Relaxed structures from a DFT study of the asymmetric 48.2° grain boundary (5 -7 1)/(-1 -1 1) (Σ15) in fcc Ir

They can include metastable forms and reference structures, such as a clean host or a free molecule. Learned potentials proposed many of the starting structures, and made any amorphous part.

A form of the boundary (Ir142), relaxed in r2SCAN:
142
Lattice="7.1933 0 -0.007 -3.0828 8.8994 -0.0019 -1.9579 -2.871 32.2103" pbc="T T T"
Ir 5.655 1.128 0.259
Ir 4.114 5.578 0.259
Ir 2.569 3.381 0.679
Ir 1.028 7.831 0.679
Ir 1.023 1.188 1.099
Ir -0.518 5.638 1.098
Ir 5.138 3.443 1.56
Ir 3.597 7.893 1.56
Ir 3.595 1.242 1.99
Ir 2.054 5.692 1.99
Ir 0.503 3.497 2.401
Ir -1.039 7.947 2.401
Ir 6.154 1.314 2.909
Ir 4.613 5.764 2.909
Ir 3.076 3.551 3.326
Ir 1.535 8.001 3.326
Ir 1.533 1.354 3.758
Ir -0.008 5.804 3.758
Ir -1.523 3.623 4.229
Ir -3.065 8.072 4.229
Ir 4.115 1.42 4.68
Ir 2.574 5.87 4.68
Ir 1.004 3.688 5.034
Ir -0.537 8.138 5.034
Ir -0.507 1.484 5.594
Ir -2.048 5.934 5.594
Ir 3.647 3.726 5.974
Ir 2.105 8.176 5.974
Ir 2.047 1.58 6.466
Ir 0.505 6.03 6.466
Ir 0.45 -0.565 7.039
Ir -1.091 3.884 7.039
Ir 4.686 1.584 7.283
Ir 3.145 6.033 7.283
Ir 3.044 -0.619 7.498
Ir 1.503 3.831 7.498
Ir 2.061 2.083 9.339
Ir 0.519 6.533 9.339
Ir -0.52 1.143 9.355
Ir -2.061 5.593 9.355
Ir 1.526 -0.567 9.503
Ir 4.154 0.341 9.543
Ir 4.68 2.989 9.465
Ir -0.016 3.882 9.503
Ir 2.613 4.791 9.543
Ir 3.139 7.439 9.465
Ir 0.547 2.396 11.63
Ir 3.118 3.283 11.648
Ir -0.995 6.846 11.63
Ir 1.577 7.732 11.648
Ir 0.024 -0.247 11.694
Ir 2.593 0.628 11.686
Ir 5.178 1.532 11.687
Ir -1.517 4.202 11.694
Ir 1.051 5.077 11.686
Ir 3.637 5.982 11.688
Ir 3.119 -0.859 13.877
Ir 5.677 0.044 13.882
Ir 1.066 0.933 13.886
Ir 3.638 1.821 13.882
Ir -0.981 2.721 13.89
Ir 1.577 3.591 13.877
Ir 4.136 4.494 13.882
Ir -0.475 5.382 13.886
Ir 2.097 6.27 13.882
Ir -2.522 7.171 13.89
Ir 1.574 -0.556 16.116
Ir 4.146 0.331 16.104
Ir -0.484 1.229 16.103
Ir 2.088 2.117 16.091
Ir 4.657 3.005 16.096
Ir 0.033 3.894 16.116
Ir 2.605 4.781 16.104
Ir -2.025 5.679 16.103
Ir 0.547 6.567 16.091
Ir 3.116 7.455 16.095
Ir 4.644 -1.16 18.317
Ir 0.024 -0.26 18.325
Ir 2.596 0.628 18.321
Ir -2.014 1.517 18.325
Ir 0.544 2.42 18.33
Ir 3.102 3.289 18.317
Ir -1.517 4.19 18.325
Ir 1.055 5.078 18.321
Ir -3.556 5.967 18.325
Ir -0.998 6.87 18.33
Ir -1.515 0.028 20.519
Ir 1.07 0.933 20.521
Ir 3.639 1.808 20.513
Ir -3.057 4.478 20.519
Ir -0.471 5.383 20.521
Ir 2.097 6.258 20.513
Ir 0.545 -1.722 20.559
Ir 3.116 -0.835 20.577
Ir -0.997 2.728 20.559
Ir 1.575 3.614 20.577
Ir -1.018 -1.428 22.742
Ir -0.491 1.22 22.664
Ir 2.137 2.128 22.704
Ir -2.559 3.021 22.742
Ir -2.033 5.67 22.664
Ir 0.596 6.578 22.704
Ir 1.602 -0.522 22.868
Ir 4.182 0.418 22.852
Ir 0.06 3.928 22.868
Ir 2.641 4.868 22.852
Ir 0.618 2.18 24.709
Ir -0.923 6.63 24.709
Ir -1.023 -0.023 24.924
Ir -2.565 4.427 24.924
Ir 3.212 2.126 25.168
Ir 1.671 6.576 25.168
Ir 1.616 -0.019 25.741
Ir 0.074 4.43 25.74
Ir 0.016 -2.165 26.233
Ir -1.525 2.285 26.233
Ir 4.17 0.077 26.613
Ir 2.628 4.526 26.613
Ir 2.658 -2.127 27.173
Ir 1.117 2.322 27.173
Ir -0.453 0.141 27.527
Ir -1.994 4.59 27.527
Ir 5.186 -2.062 27.978
Ir 3.644 2.388 27.978
Ir 2.13 0.207 28.449
Ir 0.588 4.656 28.449
Ir 0.586 -1.991 28.88
Ir -0.955 2.459 28.88
Ir -2.491 0.247 29.298
Ir -4.033 4.696 29.298
Ir 3.16 -1.936 29.806
Ir 1.618 2.514 29.806
Ir 0.067 0.319 30.217
Ir -1.474 4.769 30.217
Ir -1.476 -1.883 30.647
Ir -3.017 2.567 30.647
Ir 2.639 0.373 31.108
Ir 1.098 4.823 31.108
Ir 1.093 -1.821 31.528
Ir -0.448 2.629 31.528
Ir -1.993 0.433 31.948
Ir -3.534 4.882 31.948

A form of the boundary (Ir152), relaxed in r2SCAN:
152
Lattice="7.1933 0 -0.0051 -3.0828 8.8994 -0.0024 0.2368 3.9614 34.5113" pbc="T T T"
Ir 1.285 3.353 0.238
Ir -0.251 7.804 0.255
Ir -0.257 1.158 0.676
Ir -1.792 5.607 0.679
Ir 3.851 3.413 1.099
Ir 2.311 7.861 1.109
Ir 2.312 1.221 1.552
Ir 0.772 5.665 1.575
Ir -0.771 3.469 1.989
Ir -2.31 7.919 1.996
Ir 4.874 1.269 2.403
Ir 3.332 5.726 2.411
Ir 1.797 3.532 2.892
Ir 0.248 7.988 2.918
Ir 0.251 1.332 3.324
Ir -1.291 5.785 3.325
Ir 4.359 3.587 3.758
Ir 2.819 8.03 3.769
Ir 2.837 1.404 4.22
Ir 1.309 5.831 4.238
Ir -0.261 3.647 4.671
Ir -1.792 8.098 4.685
Ir 3.837 5.923 5.047
Ir 5.369 1.449 5.051
Ir 2.296 3.71 5.588
Ir 0.785 8.144 5.594
Ir 0.813 1.492 5.97
Ir -0.734 5.977 5.978
Ir 4.87 3.787 6.407
Ir 3.342 8.253 6.479
Ir 3.352 1.574 6.973
Ir 1.707 6.112 7.101
Ir 0.247 3.836 7.272
Ir -1.218 8.295 7.294
Ir 5.929 1.642 7.523
Ir 4.345 6.046 7.543
Ir 2.806 3.876 8.211
Ir 0.829 7.973 9.425
Ir 3.435 8.903 9.404
Ir 4.382 1.879 9.523
Ir 5.015 4.5 9.538
Ir 0.426 5.315 9.473
Ir -1.146 9.858 9.481
Ir -0.135 2.702 9.573
Ir 2.878 6.259 9.582
Ir -1.686 7.175 9.566
Ir 2.912 2.135 11.73
Ir 5.481 3 11.728
Ir 0.89 3.895 11.724
Ir 3.435 4.769 11.718
Ir -1.163 5.665 11.704
Ir 1.376 6.566 11.731
Ir 3.948 7.452 11.727
Ir -0.654 8.354 11.715
Ir 1.899 9.234 11.661
Ir -2.702 10.12 11.673
Ir 1.379 2.417 13.926
Ir 3.957 3.302 13.927
Ir -0.662 4.194 13.936
Ir 1.913 5.09 13.931
Ir 4.482 5.972 13.932
Ir -0.156 6.869 13.935
Ir 2.425 7.759 13.917
Ir -2.196 8.647 13.924
Ir 0.374 9.54 13.93
Ir 2.936 10.414 13.917
Ir 2.416 3.603 16.142
Ir 4.996 4.492 16.134
Ir -1.694 7.158 16.143
Ir 0.876 8.062 16.145
Ir 3.446 8.943 16.141
Ir -0.151 2.709 16.151
Ir 0.365 5.386 16.157
Ir 2.93 6.274 16.152
Ir -1.173 9.831 16.153
Ir 1.393 10.722 16.156
Ir 2.93 2.121 18.358
Ir 5.496 3.011 18.361
Ir 0.877 3.899 18.373
Ir 3.447 4.781 18.369
Ir 6.016 5.685 18.371
Ir 1.392 6.569 18.362
Ir 3.957 7.457 18.357
Ir -0.673 8.351 18.38
Ir 1.907 9.239 18.372
Ir 4.473 10.134 18.363
Ir 1.387 2.429 20.596
Ir 3.948 3.302 20.584
Ir 6.518 4.196 20.59
Ir 1.898 5.084 20.596
Ir 4.479 5.974 20.579
Ir -0.159 6.871 20.582
Ir 2.409 7.753 20.582
Ir 4.984 8.649 20.578
Ir 0.366 9.541 20.587
Ir 2.943 10.426 20.587
Ir 7.025 2.723 22.841
Ir 4.977 4.489 22.798
Ir 0.375 5.391 22.787
Ir 2.947 6.277 22.782
Ir 5.486 7.178 22.81
Ir 0.888 8.074 22.796
Ir 3.433 8.948 22.789
Ir -1.158 9.843 22.785
Ir 1.411 10.707 22.783
Ir 2.423 3.609 22.853
Ir 6.009 5.668 24.948
Ir 1.445 6.584 24.931
Ir 4.458 10.141 24.94
Ir 5.468 2.985 25.033
Ir 3.897 7.527 25.041
Ir -0.693 8.343 24.976
Ir -0.059 10.964 24.991
Ir 0.888 3.94 25.109
Ir 3.494 4.869 25.089
Ir 1.517 8.967 26.302
Ir -0.022 6.797 26.97
Ir -1.606 11.201 26.991
Ir 5.541 4.548 27.22
Ir 4.075 9.007 27.241
Ir 2.615 6.731 27.413
Ir 0.971 11.269 27.541
Ir 0.981 4.59 28.034
Ir -0.547 9.056 28.106
Ir 5.057 6.865 28.536
Ir 3.51 11.35 28.544
Ir 3.537 4.698 28.92
Ir 2.027 9.133 28.925
Ir 0.486 6.92 29.467
Ir -1.046 11.394 29.463
Ir 6.115 4.744 29.829
Ir 4.584 9.196 29.842
Ir 3.014 7.012 30.275
Ir 1.486 11.439 30.294
Ir 1.504 4.813 30.745
Ir -0.036 9.256 30.756
Ir 5.613 7.058 31.188
Ir 4.071 11.511 31.19
Ir 4.075 4.855 31.596
Ir 2.525 9.311 31.621
Ir 0.991 7.117 32.103
Ir -0.552 11.574 32.111
Ir 6.633 4.924 32.518
Ir 5.093 9.374 32.524
Ir 3.55 7.178 32.939
Ir 2.011 11.622 32.961
Ir 2.012 4.982 33.404
Ir 0.471 9.43 33.414
Ir 6.114 7.236 33.834
Ir 4.58 11.685 33.837
Ir 4.574 5.039 34.259
Ir 3.038 9.49 34.275

A form of the boundary (Ir140), relaxed in r2SCAN:
140
Lattice="7.1933 0 -0.0017 -3.0828 8.8994 -0.0083 -1.5969 -4.1717 31.9009" pbc="T T T"
Ir 5.653 1.126 0.228
Ir 4.112 5.576 0.228
Ir 2.569 3.378 0.65
Ir 1.027 7.827 0.65
Ir 1.019 1.184 1.081
Ir -0.523 5.634 1.081
Ir 5.138 3.447 1.589
Ir 3.596 7.896 1.589
Ir 3.59 1.248 1.992
Ir 2.049 5.698 1.992
Ir 0.504 3.494 2.43
Ir -1.037 7.944 2.43
Ir 6.179 1.306 2.891
Ir 4.638 5.756 2.891
Ir 3.076 3.56 3.336
Ir 1.534 8.01 3.336
Ir 1.525 1.369 3.726
Ir -0.017 5.818 3.726
Ir -1.555 3.61 4.261
Ir -3.096 8.06 4.261
Ir 4.139 1.417 4.635
Ir 2.598 5.867 4.635
Ir 1.026 3.694 5.094
Ir -0.515 8.143 5.094
Ir -0.55 1.501 5.692
Ir -2.091 5.95 5.692
Ir 5.13 -0.693 5.95
Ir 3.589 3.756 5.95
Ir 2.085 1.525 6.232
Ir 0.543 5.975 6.232
Ir 0.499 -0.617 6.911
Ir -1.043 3.832 6.911
Ir 2.816 -0.025 8.193
Ir 5.43 0.842 8.168
Ir 1.274 4.425 8.193
Ir 3.889 5.292 8.168
Ir 0.61 1.801 8.264
Ir 3.371 2.658 8.254
Ir -0.931 6.251 8.264
Ir 1.83 7.108 8.254
Ir 5.894 -0.623 10.418
Ir 1.238 0.26 10.391
Ir 3.844 1.153 10.371
Ir -0.824 2.054 10.439
Ir 1.743 2.932 10.398
Ir 4.352 3.826 10.418
Ir -0.303 4.71 10.391
Ir 2.303 5.603 10.371
Ir -2.366 6.503 10.439
Ir 0.202 7.381 10.398
Ir 1.767 -1.214 12.617
Ir 4.337 -0.327 12.617
Ir -0.284 0.569 12.624
Ir 2.287 1.452 12.615
Ir 4.837 2.344 12.626
Ir 0.226 3.235 12.617
Ir 2.795 4.122 12.617
Ir -1.825 5.019 12.624
Ir 0.745 5.902 12.615
Ir 3.295 6.794 12.626
Ir 4.843 -1.81 14.837
Ir 0.223 -0.91 14.83
Ir 2.801 -0.027 14.828
Ir 5.366 0.867 14.848
Ir 0.74 1.753 14.849
Ir 3.302 2.639 14.837
Ir -1.318 3.54 14.83
Ir 1.259 4.423 14.828
Ir 3.825 5.317 14.848
Ir -0.801 6.202 14.849
Ir 3.307 -1.507 17.047
Ir -1.319 -0.622 17.048
Ir 1.766 2.943 17.047
Ir -2.86 3.828 17.048
Ir 1.247 0.273 17.068
Ir 3.824 1.155 17.067
Ir -0.796 2.056 17.059
Ir -0.294 4.722 17.068
Ir 2.283 5.605 17.067
Ir -2.337 6.506 17.059
Ir -0.789 -2.098 19.27
Ir 1.761 -1.207 19.281
Ir 4.331 -0.323 19.273
Ir -0.289 0.573 19.28
Ir 2.28 1.46 19.279
Ir -2.331 2.351 19.27
Ir 0.219 3.243 19.281
Ir 2.79 4.126 19.273
Ir -1.83 5.023 19.28
Ir 0.739 5.91 19.279
Ir 2.304 -2.686 21.498
Ir 4.872 -1.808 21.457
Ir 0.203 -0.907 21.526
Ir 2.81 -0.015 21.506
Ir -1.846 0.869 21.479
Ir 0.763 1.764 21.498
Ir 3.33 2.642 21.457
Ir -1.338 3.542 21.526
Ir 1.268 4.435 21.506
Ir -3.388 5.319 21.479
Ir 0.676 -2.413 23.642
Ir 3.437 -1.555 23.632
Ir -0.865 2.037 23.642
Ir 1.896 2.894 23.632
Ir -1.383 -0.596 23.729
Ir 1.232 0.27 23.704
Ir -2.924 3.853 23.728
Ir -0.31 4.72 23.704
Ir 3.549 0.863 24.986
Ir 2.008 5.313 24.986
Ir 1.963 -1.279 25.665
Ir 0.421 3.171 25.665
Ir -1.083 0.939 25.947
Ir -2.624 5.389 25.947
Ir 4.597 -1.255 26.204
Ir 3.056 3.195 26.204
Ir 3.021 -3.448 26.803
Ir 1.48 1.002 26.803
Ir -0.091 -1.172 27.261
Ir -1.633 3.278 27.261
Ir 5.602 -3.364 27.635
Ir 4.061 1.086 27.635
Ir 2.523 -1.123 28.17
Ir 0.982 3.327 28.17
Ir 0.972 -3.314 28.56
Ir -0.57 1.135 28.56
Ir -2.131 -1.061 29.005
Ir -3.673 3.389 29.005
Ir 3.543 -3.249 29.466
Ir 2.002 1.201 29.466
Ir 0.457 -1.003 29.904
Ir -1.084 3.447 29.904
Ir -1.09 -3.201 30.308
Ir -2.632 1.249 30.308
Ir 3.029 -0.938 30.816
Ir 1.488 3.512 30.816
Ir 1.479 -3.132 31.247
Ir -0.063 1.318 31.247
Ir -1.605 -0.88 31.668
Ir -3.147 3.57 31.668
